Relaxed crystal structures

Hf2Co (I4/mcm), relaxed in PBE:
{"group": "I4/mcm", "cell": {"a": 6.263, "c": 5.529}, "sites": [["Hf", "8h", 0.1754, 0.6754, 0], ["Co", "4a", 0, 0, 0.25]]}

Hf4NiCu (I422), relaxed in PBE:
{"group": "I422", "cell": {"a": 6.52, "c": 5.174}, "sites": [["Hf", "8j", 0.1609, 0.6609, 0.25], ["Ni", "2a", 0, 0, 0], ["Cu", "2b", 0, 0, 0.5]]}

Hf4NiPt (P4/nbm), relaxed in PBE:
{"group": "P4/nbm", "origin": 1, "cell": {"a": 6.546, "c": 5.321}, "sites": [["Hf", "8m", 0.1613, 0.6613, 0.2397], ["Ni", "2a", 0, 0, 0], ["Pt", "2b", 0, 0, 0.5]]}

Hf4NiPd (P4/nbm), relaxed in PBE:
{"group": "P4/nbm", "origin": 1, "cell": {"a": 6.547, "c": 5.303}, "sites": [["Hf", "8m", 0.1608, 0.6608, 0.2383], ["Ni", "2a", 0, 0, 0], ["Pd", "2b", 0, 0, 0.5]]}

ScHf3Ni2 (Fmm2), relaxed in PBE:
{"group": "Fmm2", "cell": {"a": 5.187, "b": 8.726, "c": 9.632}, "sites": [["Sc", "4a", 0, 0, 0.168], ["Hf", "4a", 0, 0, 0.8592], ["Hf", "8c", 0, 0.3309, 0.0124], ["Ni", "8b", 0.25, 0.25, 0.2623]]}

Hf3TiNi2 (Fmm2), relaxed in PBE:
{"group": "Fmm2", "cell": {"a": 5.145, "b": 8.823, "c": 9.138}, "sites": [["Ti", "4a", 0, 0, 0.168], ["Hf", "4a", 0, 0, 0.8482], ["Hf", "8c", 0, 0.3342, 0.0085], ["Ni", "8b", 0.25, 0.25, 0.2564]]}

Hf3ZrNi2 (Fmm2), relaxed in PBE:
{"group": "Fmm2", "cell": {"a": 5.228, "b": 9.326, "c": 8.933}, "sites": [["Zr", "4a", 0, 0, 0.164], ["Hf", "4a", 0, 0, 0.8324], ["Hf", "8c", 0, 0.3387, -0.0009], ["Ni", "8b", 0.25, 0.25, 0.2499]]}
